Relaxed structures from a DFT study of these cases:
- a single W adatom on α-cristobalite SiO2(101) with 4.9 single silanols per nm²
- a 2-atom W cluster on α-cristobalite SiO2(101) with 4.9 single silanols per nm²
- a 3-atom W cluster on α-cristobalite SiO2(101) with 4.9 single silanols per nm²
- a 4-atom W cluster on α-cristobalite SiO2(101) with 4.9 single silanols per nm²
- a 5-atom W cluster on α-cristobalite SiO2(101) with 4.9 single silanols per nm²
- a 6-atom W cluster on α-cristobalite SiO2(101) with 4.9 single silanols per nm²

They can include metastable forms and reference structures, such as a clean host or a free molecule. Learned potentials proposed many of the starting structures, and made any amorphous part.

A slab (H16O64Si32W2), relaxed in r2SCAN+rVV10 with the first 40 atoms held:
114
Lattice="12.8567 0 0 -2.0524 12.6918 0 0 0 26.8" pbc="T T F"
H 7.08 2.814 2
H 3.353 5.987 2
H -0.375 9.16 2
H 8.755 12.333 2
H 1.73 0.184 2.474
H 10.859 3.357 2.474
H 7.132 6.53 2.474
H 3.405 9.703 2.474
O 5.86 1.102 3.332
O 2.133 4.275 3.332
O 11.262 7.448 3.332
O 7.535 10.621 3.332
Si 6.589 2.542 3.355
Si 2.862 5.715 3.355
Si -0.866 8.888 3.355
Si 8.264 12.061 3.355
Si 2.254 0.294 3.843
O 9.267 0.518 3.774
Si 11.383 3.467 3.843
O 5.539 3.691 3.774
Si 7.656 6.64 3.843
O 1.812 6.864 3.774
Si 3.929 9.813 3.843
O 10.941 10.037 3.774
O 0 2.816 3.898
O 9.129 5.989 3.898
O 5.402 9.162 3.898
O 1.675 12.335 3.898
Si 5.232 0.017 4.345
O 2.383 1.84 4.29
Si 1.505 3.19 4.345
O 11.512 5.013 4.29
Si 10.634 6.363 4.345
O 7.785 8.186 4.29
Si 6.907 9.536 4.345
O 4.058 11.359 4.29
O 7.806 2.578 4.414
O 4.078 5.75 4.414
O 0.351 8.923 4.414
O 9.48 12.096 4.414
Si 1.644 8.064 4.848
Si 10.782 11.239 4.849
Si 9.105 1.72 4.858
O 10.409 2.673 4.863
Si 5.377 4.895 4.859
O 6.684 5.845 4.862
O 2.953 9.014 4.865
O -0.774 12.195 4.863
O 5.254 0.649 5.828
O 1.528 3.827 5.825
O 10.678 7.001 5.821
O 6.944 10.149 5.839
O 1.382 7.485 6.33
O 10.598 10.663 6.347
O 8.916 1.169 6.368
O 5.182 4.37 6.376
O 0.084 2.144 7.23
O 9.244 5.288 7.207
O 5.479 8.462 7.216
O 1.776 11.652 7.246
Si 4.604 0.383 7.276
Si 0.864 3.563 7.265
Si 10.013 6.712 7.252
Si 6.269 9.871 7.277
O 3.584 1.584 7.626
O -0.164 4.758 7.612
O 8.971 7.904 7.582
O 5.268 11.086 7.624
Si 1.912 7.657 7.848
Si 9.38 1.347 7.912
Si 5.644 4.555 7.921
Si 11.085 10.867 7.878
O 3.379 7.008 7.959
O 10.864 0.757 8.14
O 7.128 3.961 8.129
O -0.304 10.256 8.125
O 2.057 9.215 8.247
O 9.47 2.905 8.34
O -1.677 12.426 8.276
O 5.774 0.394 8.391
Si 12.413 1.12 8.378
O 2.026 3.579 8.388
Si 8.676 4.308 8.377
O 5.736 6.102 8.384
O 11.159 6.753 8.388
Si 4.874 7.472 8.362
O 7.43 9.853 8.418
Si 1.25 10.605 8.375
Si 8.792 9.04 8.709
O 8.35 0.52 8.845
Si 3.345 2.72 8.758
O 4.614 3.715 8.844
Si -0.383 5.884 8.757
O 0.891 6.874 8.831
O 10.026 10.066 8.809
Si 5.03 12.209 8.769
O 4.887 8.303 9.747
O -0.212 1.811 9.836
O 8.889 5.082 9.801
O 1.47 11.27 9.844
H 8.638 7.292 10.129
H 0.692 1.764 10.178
O 2.979 2.02 10.182
H 9.769 5.008 10.195
O -0.741 5.176 10.177
O 8.646 8.265 10.163
H 2.366 11.215 10.202
O 4.688 11.492 10.185
H -0.37 4.303 10.349
H 4.944 10.565 10.299
H 3.407 1.185 10.397
H 5.411 8.037 10.561
W 7.303 8.837 11.974
W 6.106 7.364 12.903

A slab (H16O64Si32W2), relaxed in r2SCAN+rVV10 with the first 40 atoms held:
114
Lattice="12.8567 0 0 -2.0524 12.6918 0 0 0 26.8" pbc="T T F"
H 7.08 2.814 2
H 3.353 5.987 2
H -0.375 9.16 2
H 8.755 12.333 2
H 1.73 0.184 2.474
H 10.859 3.357 2.474
H 7.132 6.53 2.474
H 3.405 9.703 2.474
O 5.86 1.102 3.332
O 2.133 4.275 3.332
O 11.262 7.448 3.332
O 7.535 10.621 3.332
Si 6.589 2.542 3.355
Si 2.862 5.715 3.355
Si -0.866 8.888 3.355
Si 8.264 12.061 3.355
Si 2.254 0.294 3.843
O 9.267 0.518 3.774
Si 11.383 3.467 3.843
O 5.539 3.691 3.774
Si 7.656 6.64 3.843
O 1.812 6.864 3.774
Si 3.929 9.813 3.843
O 10.941 10.037 3.774
O 0 2.816 3.898
O 9.129 5.989 3.898
O 5.402 9.162 3.898
O 1.675 12.335 3.898
Si 5.232 0.017 4.345
O 2.383 1.84 4.29
Si 1.505 3.19 4.345
O 11.512 5.013 4.29
Si 10.634 6.363 4.345
O 7.785 8.186 4.29
Si 6.907 9.536 4.345
O 4.058 11.359 4.29
O 7.806 2.578 4.414
O 4.078 5.75 4.414
O 0.351 8.923 4.414
O 9.48 12.096 4.414
Si 1.655 8.069 4.843
Si 9.101 1.719 4.851
O 10.412 2.666 4.866
Si 5.378 4.892 4.851
O 6.681 5.846 4.862
O 2.952 9.026 4.861
Si 10.779 11.235 4.851
O -0.781 12.198 4.865
O 5.262 0.673 5.816
O 10.693 7.014 5.816
O 6.954 10.191 5.817
O 1.458 3.77 5.862
O 8.871 1.148 6.342
O 5.168 4.326 6.345
O 1.501 7.481 6.339
O 10.603 10.624 6.339
O 9.338 5.296 7.237
O 5.548 8.506 7.227
O 1.705 11.767 7.232
Si 4.602 0.455 7.267
Si 10.043 6.744 7.261
Si 6.312 9.93 7.269
Si 0.936 3.62 7.382
O 3.63 1.685 7.629
O 0.123 2.226 7.558
O 8.978 7.913 7.584
O 5.283 11.118 7.624
Si 5.747 4.525 7.847
O -0.052 4.853 7.755
Si 2.044 7.776 7.836
Si 9.389 1.328 7.864
Si 11.103 10.792 7.868
O 10.861 0.66 7.984
O 7.22 3.893 7.958
O 3.483 7.111 8.101
O 2.189 9.352 8.126
O -0.266 10.213 8.095
O 5.877 6.09 8.225
O 9.559 2.879 8.27
Si 1.267 10.663 8.336
O -1.668 12.362 8.253
O 5.772 0.415 8.383
Si 12.371 1.007 8.408
O 2.169 3.701 8.411
Si 8.738 4.276 8.361
O 11.221 6.853 8.373
Si 5.037 7.459 8.359
O 7.485 9.939 8.386
Si 8.774 9.027 8.742
O 8.369 0.542 8.841
Si 3.457 2.799 8.799
Si -0.276 6.088 8.764
O 0.963 7.106 8.834
O 10.073 9.997 8.83
Si 5.036 12.25 8.757
O 4.753 3.76 8.859
O 8.866 5.015 9.791
O 5.248 8.129 9.827
O 1.471 11.268 9.829
O 12.445 1.441 10.005
O 8.431 8.287 10.148
O 3.148 2.124 10.23
H 8.709 7.365 10.247
H 6.14 8.063 10.194
H 2.375 11.248 10.171
O 4.663 11.55 10.177
O -0.449 5.472 10.286
H 3.527 1.268 10.444
H 5.101 10.724 10.405
H 9.461 4.574 10.488
H 12.19 0.789 10.67
W 11.727 3.401 10.801
H -0.663 6.052 11.026
W 10.413 3.267 12.447

A slab (H16O64Si32W2), relaxed in r2SCAN+rVV10 with the first 40 atoms held:
114
Lattice="12.8567 0 0 -2.0524 12.6918 0 0 0 26.8" pbc="T T F"
H 7.08 2.814 2
H 3.353 5.987 2
H -0.375 9.16 2
H 8.755 12.333 2
H 1.73 0.184 2.474
H 10.859 3.357 2.474
H 7.132 6.53 2.474
H 3.405 9.703 2.474
O 5.86 1.102 3.332
O 2.133 4.275 3.332
O 11.262 7.448 3.332
O 7.535 10.621 3.332
Si 6.589 2.542 3.355
Si 2.862 5.715 3.355
Si -0.866 8.888 3.355
Si 8.264 12.061 3.355
Si 2.254 0.294 3.843
O 9.267 0.518 3.774
Si 11.383 3.467 3.843
O 5.539 3.691 3.774
Si 7.656 6.64 3.843
O 1.812 6.864 3.774
Si 3.929 9.813 3.843
O 10.941 10.037 3.774
O 0 2.816 3.898
O 9.129 5.989 3.898
O 5.402 9.162 3.898
O 1.675 12.335 3.898
Si 5.232 0.017 4.345
O 2.383 1.84 4.29
Si 1.505 3.19 4.345
O 11.512 5.013 4.29
Si 10.634 6.363 4.345
O 7.785 8.186 4.29
Si 6.907 9.536 4.345
O 4.058 11.359 4.29
O 7.806 2.578 4.414
O 4.078 5.75 4.414
O 0.351 8.923 4.414
O 9.48 12.096 4.414
Si 5.376 4.899 4.85
Si 10.783 11.24 4.847
Si 9.105 1.716 4.853
O 10.404 2.677 4.865
O 6.687 5.84 4.867
Si 1.645 8.064 4.851
O 2.954 9.013 4.865
O -0.775 12.199 4.86
O 5.272 0.658 5.823
O 1.543 3.834 5.821
O 10.62 6.989 5.834
O 6.957 10.139 5.839
O 8.913 1.127 6.345
O 1.399 7.486 6.337
O 10.62 10.659 6.339
O 5.161 4.375 6.368
O 0.086 2.156 7.207
O 1.843 11.609 7.217
Si 4.64 0.353 7.271
Si 0.883 3.562 7.263
Si 10.03 6.771 7.317
O 5.566 8.418 7.251
Si 6.327 9.853 7.295
O 9.276 5.327 7.352
O 3.595 1.53 7.634
O -0.131 4.76 7.625
O 5.273 11.038 7.615
O 9.005 7.946 7.711
Si 1.955 7.64 7.849
Si 9.414 1.28 7.878
Si 5.64 4.498 7.901
O 3.432 6.995 7.927
Si -1.726 10.88 7.86
O 10.902 0.704 8.082
O 7.134 3.901 8.068
O -0.258 10.25 8.085
O -1.589 12.45 8.219
Si 12.443 1.104 8.341
O 9.501 2.85 8.277
O 2.102 9.193 8.267
O 5.814 0.376 8.382
O 2.053 3.544 8.381
Si 8.682 4.223 8.361
O 11.24 6.797 8.381
Si 4.913 7.451 8.378
O 7.468 9.893 8.433
Si 1.291 10.586 8.358
O 5.752 6.035 8.453
O 8.391 0.469 8.828
Si 3.352 2.663 8.763
O 4.639 3.651 8.841
Si -0.341 5.891 8.768
O 0.966 6.841 8.847
Si 8.834 9.112 8.848
O 10.075 10.145 8.813
Si 5.058 12.168 8.755
O -0.225 1.79 9.807
O 4.963 8.237 9.788
O 1.506 11.284 9.815
O 8.742 4.806 9.91
H 0.657 1.713 10.193
O 3 1.968 10.188
O -0.733 5.189 10.18
H 2.398 11.214 10.182
O 4.71 11.45 10.171
H 9.605 5.024 10.294
O 8.81 8.548 10.345
H 5.007 10.536 10.274
H 3.361 1.091 10.356
H -0.354 4.326 10.375
H 5.338 7.717 10.569
H 8.133 7.904 10.671
W 6.817 5.717 10.893
W 6.714 6.944 12.619

A slab (H16O64Si32W2), relaxed in r2SCAN+rVV10 with the first 40 atoms held:
114
Lattice="12.8567 0 0 -2.0524 12.6918 0 0 0 26.8" pbc="T T F"
H 7.08 2.814 2
H 3.353 5.987 2
H -0.375 9.16 2
H 8.755 12.333 2
H 1.73 0.184 2.474
H 10.859 3.357 2.474
H 7.132 6.53 2.474
H 3.405 9.703 2.474
O 5.86 1.102 3.332
O 2.133 4.275 3.332
O 11.262 7.448 3.332
O 7.535 10.621 3.332
Si 6.589 2.542 3.355
Si 2.862 5.715 3.355
Si -0.866 8.888 3.355
Si 8.264 12.061 3.355
Si 2.254 0.294 3.843
O 9.267 0.518 3.774
Si 11.383 3.467 3.843
O 5.539 3.691 3.774
Si 7.656 6.64 3.843
O 1.812 6.864 3.774
Si 3.929 9.813 3.843
O 10.941 10.037 3.774
O 0 2.816 3.898
O 9.129 5.989 3.898
O 5.402 9.162 3.898
O 1.675 12.335 3.898
Si 5.232 0.017 4.345
O 2.383 1.84 4.29
Si 1.505 3.19 4.345
O 11.512 5.013 4.29
Si 10.634 6.363 4.345
O 7.785 8.186 4.29
Si 6.907 9.536 4.345
O 4.058 11.359 4.29
O 7.806 2.578 4.414
O 4.078 5.75 4.414
O 0.351 8.923 4.414
O 9.48 12.096 4.414
Si 10.777 11.237 4.85
Si 9.108 1.722 4.852
O 10.41 2.675 4.863
Si 5.378 4.896 4.86
O 6.683 5.846 4.861
Si 1.644 8.063 4.85
O 2.951 9.016 4.866
O -0.773 12.188 4.865
O 5.26 0.62 5.845
O 1.539 3.826 5.825
O 10.695 7.016 5.812
O 6.915 10.159 5.834
O 1.391 7.481 6.333
O 10.55 10.663 6.342
O 8.934 1.171 6.363
O 5.195 4.362 6.375
O 0.171 2.091 7.234
O 9.256 5.305 7.175
Si 10.032 6.726 7.243
Si 4.634 0.368 7.308
Si 0.901 3.535 7.272
O 5.501 8.472 7.279
Si 6.301 9.872 7.296
O 1.801 11.643 7.312
O -0.157 4.7 7.632
O 8.999 7.91 7.589
O 3.627 1.576 7.662
O 5.306 11.091 7.684
Si 9.447 1.38 7.886
Si 5.681 4.556 7.913
Si 1.926 7.623 7.852
Si 11.081 10.817 7.861
O 3.399 6.989 7.954
O -0.305 10.169 7.996
O 10.915 0.759 8.107
O 7.167 3.953 8.109
O 9.544 2.938 8.298
Si 8.712 4.32 8.346
O 2.049 9.177 8.287
O -1.642 12.368 8.287
O 5.808 0.367 8.425
Si 12.471 1.077 8.378
O 2.07 3.579 8.387
O 5.772 6.102 8.368
O 11.186 6.73 8.373
Si 4.881 7.459 8.399
O 7.495 9.855 8.381
Si 1.217 10.556 8.357
O 8.402 0.598 8.841
Si 3.389 2.73 8.776
O 4.665 3.714 8.85
Si -0.373 5.847 8.756
O 0.913 6.822 8.829
Si 8.816 9.018 8.759
O 10.081 10.01 8.84
Si 5.115 12.263 8.775
O -0.172 1.77 9.836
O 8.928 5.087 9.776
O 4.779 8.183 9.831
O 1.384 11.25 9.824
H 8.67 7.178 10.057
H 0.722 1.715 10.201
O 3.021 2.059 10.212
H 9.816 5.016 10.156
O -0.756 5.165 10.183
O 8.669 8.148 10.156
O 5.011 11.621 10.29
H -0.364 4.311 10.393
H 5.559 8.502 10.367
H 4.472 10.823 10.385
H 3.554 1.317 10.512
H 1.117 10.739 10.592
W 6.982 11.106 11.523
W 7.436 9.087 11.889

A slab (H16O64Si32W2), relaxed in r2SCAN+rVV10 with the first 40 atoms held:
114
Lattice="12.8567 0 0 -2.0524 12.6918 0 0 0 26.8" pbc="T T F"
H 7.08 2.814 2
H 3.353 5.987 2
H -0.375 9.16 2
H 8.755 12.333 2
H 1.73 0.184 2.474
H 10.859 3.357 2.474
H 7.132 6.53 2.474
H 3.405 9.703 2.474
O 5.86 1.102 3.332
O 2.133 4.275 3.332
O 11.262 7.448 3.332
O 7.535 10.621 3.332
Si 6.589 2.542 3.355
Si 2.862 5.715 3.355
Si -0.866 8.888 3.355
Si 8.264 12.061 3.355
Si 2.254 0.294 3.843
O 9.267 0.518 3.774
Si 11.383 3.467 3.843
O 5.539 3.691 3.774
Si 7.656 6.64 3.843
O 1.812 6.864 3.774
Si 3.929 9.813 3.843
O 10.941 10.037 3.774
O 0 2.816 3.898
O 9.129 5.989 3.898
O 5.402 9.162 3.898
O 1.675 12.335 3.898
Si 5.232 0.017 4.345
O 2.383 1.84 4.29
Si 1.505 3.19 4.345
O 11.512 5.013 4.29
Si 10.634 6.363 4.345
O 7.785 8.186 4.29
Si 6.907 9.536 4.345
O 4.058 11.359 4.29
O 7.806 2.578 4.414
O 4.078 5.75 4.414
O 0.351 8.923 4.414
O 9.48 12.096 4.414
Si 9.103 1.719 4.846
Si 10.78 11.24 4.842
O 10.408 2.672 4.864
Si 5.379 4.89 4.85
O 6.678 5.852 4.864
Si 1.65 8.063 4.853
O 2.953 9.019 4.865
O -0.774 12.194 4.866
O 5.257 0.653 5.83
O 1.551 3.816 5.829
O 10.633 7.019 5.828
O 6.922 10.18 5.821
O 8.889 1.128 6.329
O 5.208 4.293 6.339
O 1.46 7.479 6.348
O 10.594 10.641 6.332
Si 4.653 0.417 7.308
O 0.154 2.189 7.342
Si 0.951 3.591 7.306
O 9.31 5.327 7.303
Si 10.063 6.752 7.314
O 5.526 8.528 7.304
Si 6.298 9.947 7.285
O 1.849 11.675 7.308
O -0.061 4.803 7.636
O 3.631 1.611 7.675
O 5.308 11.156 7.659
Si 9.482 1.321 7.822
Si 5.759 4.493 7.85
O 9.034 7.927 7.758
Si -1.679 10.874 7.82
O 10.944 0.649 7.921
Si 2.005 7.667 7.862
O 7.231 3.864 8.033
O 3.47 7.005 8.033
O -0.234 10.201 8.009
O 9.64 2.881 8.202
O 5.878 6.066 8.206
O 2.158 9.228 8.239
O -1.556 12.428 8.204
Si 5.001 7.41 8.344
O 5.84 0.442 8.407
Si 12.445 1.07 8.36
O 2.134 3.621 8.403
Si 8.765 4.23 8.372
O 11.268 6.804 8.384
O 7.507 9.954 8.356
Si 1.294 10.588 8.374
O 8.463 0.584 8.84
Si 3.453 2.765 8.808
O 4.737 3.744 8.846
Si -0.292 5.925 8.777
Si 8.837 9.161 8.769
O 10.135 10.132 8.833
Si 5.116 12.304 8.793
O 0.99 6.908 8.867
O 5.226 8.061 9.825
O 12.569 1.661 9.868
O 8.88 4.814 9.879
O 1.341 11.176 9.882
H 9.766 4.952 10.233
O -0.657 5.23 10.201
O 3.301 2.154 10.295
H 2.198 11.378 10.273
O 4.835 11.665 10.257
H -0.235 4.392 10.415
O 8.713 8.764 10.364
H 12.207 1.032 10.544
H 2.518 1.628 10.479
H 4.82 7.618 10.573
H 7.853 8.437 10.653
H 5.604 11.291 10.713
W 9.367 11.021 11.248
W 7.998 12.576 11.7

A slab (H16O64Si32W2), relaxed in r2SCAN+rVV10 with the first 40 atoms held:
114
Lattice="12.8567 0 0 -2.0524 12.6918 0 0 0 26.8" pbc="T T F"
H 7.08 2.814 2
H 3.353 5.987 2
H -0.375 9.16 2
H 8.755 12.333 2
H 1.73 0.184 2.474
H 10.859 3.357 2.474
H 7.132 6.53 2.474
H 3.405 9.703 2.474
O 5.86 1.102 3.332
O 2.133 4.275 3.332
O 11.262 7.448 3.332
O 7.535 10.621 3.332
Si 6.589 2.542 3.355
Si 2.862 5.715 3.355
Si -0.866 8.888 3.355
Si 8.264 12.061 3.355
Si 2.254 0.294 3.843
O 9.267 0.518 3.774
Si 11.383 3.467 3.843
O 5.539 3.691 3.774
Si 7.656 6.64 3.843
O 1.812 6.864 3.774
Si 3.929 9.813 3.843
O 10.941 10.037 3.774
O 0 2.816 3.898
O 9.129 5.989 3.898
O 5.402 9.162 3.898
O 1.675 12.335 3.898
Si 5.232 0.017 4.345
O 2.383 1.84 4.29
Si 1.505 3.19 4.345
O 11.512 5.013 4.29
Si 10.634 6.363 4.345
O 7.785 8.186 4.29
Si 6.907 9.536 4.345
O 4.058 11.359 4.29
O 7.806 2.578 4.414
O 4.078 5.75 4.414
O 0.351 8.923 4.414
O 9.48 12.096 4.414
Si 9.109 1.724 4.845
O 10.408 2.679 4.862
Si 5.376 4.888 4.85
O 6.674 5.852 4.866
Si 1.645 8.065 4.852
O 2.957 9.011 4.866
Si 10.78 11.238 4.852
O -0.773 12.192 4.863
O 5.291 0.667 5.816
O 1.554 3.844 5.817
O 10.671 7.024 5.812
O 6.862 10.109 5.867
O 8.952 1.152 6.347
O 5.191 4.274 6.335
O 1.414 7.493 6.343
O 10.566 10.676 6.348
O 0.152 2.147 7.219
O 9.168 5.399 7.198
O 1.882 11.631 7.229
Si 4.639 0.389 7.26
Si 0.912 3.575 7.267
Si 10.005 6.785 7.256
Si 6.342 9.95 7.388
O 3.571 1.555 7.585
O -0.123 4.758 7.62
O 9.017 8.004 7.617
O 5.515 8.56 7.554
Si 9.493 1.436 7.848
O 5.361 11.186 7.771
Si 5.692 4.438 7.864
Si 1.924 7.665 7.869
Si -1.717 10.867 7.853
O 3.394 6.993 7.992
O -0.241 10.238 7.96
O 10.935 0.772 8.104
O 7.184 3.864 8.079
O 9.635 3.009 8.17
O 5.78 6.008 8.249
O -1.59 12.43 8.244
Si 8.712 4.326 8.324
O 2.094 9.217 8.277
O 5.818 0.498 8.37
Si 12.491 1.114 8.362
O 2.084 3.585 8.386
O 11.169 6.744 8.374
Si 4.905 7.343 8.405
O 7.569 10.004 8.425
Si 1.279 10.618 8.358
Si 3.369 2.669 8.744
O 8.415 0.752 8.84
O 4.669 3.638 8.829
Si -0.375 5.886 8.758
O 0.901 6.877 8.841
Si 8.869 9.106 8.803
Si 5.125 12.427 8.77
O 10.145 10.094 8.857
O -0.156 1.801 9.823
O 8.882 4.994 9.799
O 1.413 11.368 9.785
O 4.99 7.773 10.004
O 3.029 1.924 10.149
H 3.289 0.996 10.233
H 0.734 1.731 10.196
H 9.779 4.997 10.162
O -0.745 5.176 10.173
O 8.668 8.399 10.237
H 8.589 7.441 10.273
O 4.938 11.823 10.297
H -0.365 4.31 10.356
H 1.999 10.921 10.486
H 4.632 7.16 10.661
W 4.269 9.741 10.802
H 4.646 12.402 11.01
W 2.937 9.578 12.427

A slab (H16O64Si32W2), relaxed in r2SCAN+rVV10 with the first 40 atoms held:
114
Lattice="12.8567 0 0 -2.0524 12.6918 0 0 0 26.8" pbc="T T F"
H 7.08 2.814 2
H 3.353 5.987 2
H -0.375 9.16 2
H 8.755 12.333 2
H 1.73 0.184 2.474
H 10.859 3.357 2.474
H 7.132 6.53 2.474
H 3.405 9.703 2.474
O 5.86 1.102 3.332
O 2.133 4.275 3.332
O 11.262 7.448 3.332
O 7.535 10.621 3.332
Si 6.589 2.542 3.355
Si 2.862 5.715 3.355
Si -0.866 8.888 3.355
Si 8.264 12.061 3.355
Si 2.254 0.294 3.843
O 9.267 0.518 3.774
Si 11.383 3.467 3.843
O 5.539 3.691 3.774
Si 7.656 6.64 3.843
O 1.812 6.864 3.774
Si 3.929 9.813 3.843
O 10.941 10.037 3.774
O 0 2.816 3.898
O 9.129 5.989 3.898
O 5.402 9.162 3.898
O 1.675 12.335 3.898
Si 5.232 0.017 4.345
O 2.383 1.84 4.29
Si 1.505 3.19 4.345
O 11.512 5.013 4.29
Si 10.634 6.363 4.345
O 7.785 8.186 4.29
Si 6.907 9.536 4.345
O 4.058 11.359 4.29
O 7.806 2.578 4.414
O 4.078 5.75 4.414
O 0.351 8.923 4.414
O 9.48 12.096 4.414
Si 9.1 1.717 4.85
Si 5.381 4.894 4.847
O 10.407 2.668 4.866
O 6.679 5.852 4.863
Si 1.65 8.062 4.854
O 2.95 9.022 4.865
Si 10.781 11.243 4.859
O -0.769 12.191 4.863
O 5.232 0.656 5.827
O 1.554 3.819 5.827
O 10.651 6.998 5.829
O 6.93 10.181 5.822
O 8.845 1.13 6.33
O 5.211 4.308 6.342
O 1.463 7.468 6.347
O 10.602 10.723 6.381
O 0.085 2.145 7.212
O 5.449 8.529 7.223
Si 4.606 0.419 7.288
Si 0.869 3.559 7.261
O 9.229 5.328 7.266
Si 10.007 6.749 7.286
Si 6.253 9.934 7.26
O 1.787 11.681 7.303
O -0.152 4.768 7.57
O 8.996 7.959 7.637
O 5.242 11.144 7.6
O 3.576 1.611 7.651
Si 9.389 1.312 7.844
Si 5.71 4.549 7.863
Si 1.942 7.646 7.885
Si 11.057 10.916 7.927
O 10.859 0.665 7.957
O 7.163 3.909 8.129
O 3.425 7.06 8.121
O 9.534 2.875 8.22
O 5.836 6.118 8.211
O -0.32 10.303 8.154
O 2.042 9.218 8.255
O 5.785 0.464 8.387
Si 12.343 1.161 8.365
O 2.026 3.584 8.399
Si 8.718 4.259 8.381
O 11.181 6.759 8.4
Si 4.966 7.469 8.356
O 7.409 9.934 8.389
Si 1.24 10.601 8.379
O -1.676 12.479 8.365
Si 3.388 2.788 8.741
Si -0.374 5.859 8.749
O 8.376 0.535 8.842
O 4.628 3.811 8.814
O 0.906 6.852 8.838
Si 8.743 9.099 8.762
O 10.005 10.103 8.84
Si 5.03 12.265 8.752
O 12.404 1.972 9.761
O 5.185 8.131 9.827
O 8.942 4.886 9.863
O 1.469 11.219 9.89
O -0.702 5.084 10.138
O 3.252 2.017 10.183
H -0.478 4.141 10.178
H 9.846 4.853 10.203
H 6.086 8.084 10.176
O 8.373 8.423 10.195
H 2.384 11.299 10.208
O 4.628 11.55 10.16
H 5.074 10.731 10.4
H 0.01 1.475 10.547
H 8.916 7.7 10.519
W 1.902 0.071 10.74
H 3.13 2.518 10.997
W 0.798 0.079 12.544

A slab (H16O64Si32W2), relaxed in r2SCAN+rVV10 with the first 40 atoms held:
114
Lattice="12.8567 0 0 -2.0524 12.6918 0 0 0 26.8" pbc="T T F"
H 7.08 2.814 2
H 3.353 5.987 2
H -0.375 9.16 2
H 8.755 12.333 2
H 1.73 0.184 2.474
H 10.859 3.357 2.474
H 7.132 6.53 2.474
H 3.405 9.703 2.474
O 5.86 1.102 3.332
O 2.133 4.275 3.332
O 11.262 7.448 3.332
O 7.535 10.621 3.332
Si 6.589 2.542 3.355
Si 2.862 5.715 3.355
Si -0.866 8.888 3.355
Si 8.264 12.061 3.355
Si 2.254 0.294 3.843
O 9.267 0.518 3.774
Si 11.383 3.467 3.843
O 5.539 3.691 3.774
Si 7.656 6.64 3.843
O 1.812 6.864 3.774
Si 3.929 9.813 3.843
O 10.941 10.037 3.774
O 0 2.816 3.898
O 9.129 5.989 3.898
O 5.402 9.162 3.898
O 1.675 12.335 3.898
Si 5.232 0.017 4.345
O 2.383 1.84 4.29
Si 1.505 3.19 4.345
O 11.512 5.013 4.29
Si 10.634 6.363 4.345
O 7.785 8.186 4.29
Si 6.907 9.536 4.345
O 4.058 11.359 4.29
O 7.806 2.578 4.414
O 4.078 5.75 4.414
O 0.351 8.923 4.414
O 9.48 12.096 4.414
Si 1.647 8.065 4.848
Si 9.106 1.722 4.851
O 10.41 2.675 4.865
Si 5.373 4.89 4.853
O 6.681 5.842 4.865
O 2.953 9.018 4.866
Si 10.78 11.239 4.853
O -0.772 12.191 4.866
O 5.301 0.652 5.827
O 1.564 3.837 5.818
O 10.683 6.99 5.836
O 6.862 10.166 5.826
O 5.163 4.287 6.335
O 1.41 7.489 6.334
O 8.934 1.172 6.364
O 10.586 10.682 6.36
O 0.242 2.07 7.223
Si 4.711 0.352 7.293
Si 0.977 3.512 7.276
O 9.342 5.277 7.279
Si 10.134 6.684 7.319
Si 6.392 9.889 7.347
O 1.958 11.591 7.272
O 5.707 8.438 7.447
O 3.641 1.494 7.673
O -0.096 4.648 7.676
Si 5.735 4.428 7.842
O 3.531 6.967 7.794
Si 2.058 7.609 7.812
O 9.101 7.843 7.762
Si -1.644 10.825 7.85
O 5.357 11.068 7.777
Si 9.514 1.344 7.865
O 7.221 3.781 7.92
O -0.168 10.194 7.902
O 10.986 0.707 8.002
O 7.745 10.038 8.223
O 9.616 2.889 8.338
Si 8.713 4.233 8.335
O 5.868 5.965 8.292
O 2.177 9.15 8.289
Si 1.351 10.533 8.344
O -1.552 12.368 8.326
O 5.896 0.404 8.399
Si 12.524 1.056 8.351
O 2.163 3.543 8.369
O 11.334 6.685 8.4
Si 4.992 7.329 8.419
Si 8.935 9.107 8.744
Si 3.453 2.66 8.788
O 4.769 3.592 8.836
Si -0.206 5.824 8.78
O 1.085 6.79 8.817
Si 5.173 12.292 8.811
O 8.509 0.564 8.865
O 10.272 9.985 8.869
O -0.1 1.703 9.828
O 8.767 5.005 9.772
O 4.878 7.805 9.93
O 1.491 11.099 9.853
H 12.421 2.591 10.004
H 1.33 12.027 10.052
O 3.194 1.976 10.239
O -0.376 5.064 10.21
H 8.504 7.538 10.3
O 8.565 8.505 10.254
O 4.94 11.753 10.37
H 2.268 1.927 10.502
H 8.47 4.534 10.554
W 5.151 9.583 10.708
H -0.096 5.524 11.004
H 5.706 11.892 10.979
W 7.095 9.587 11.61
H 6.587 11.035 12.429
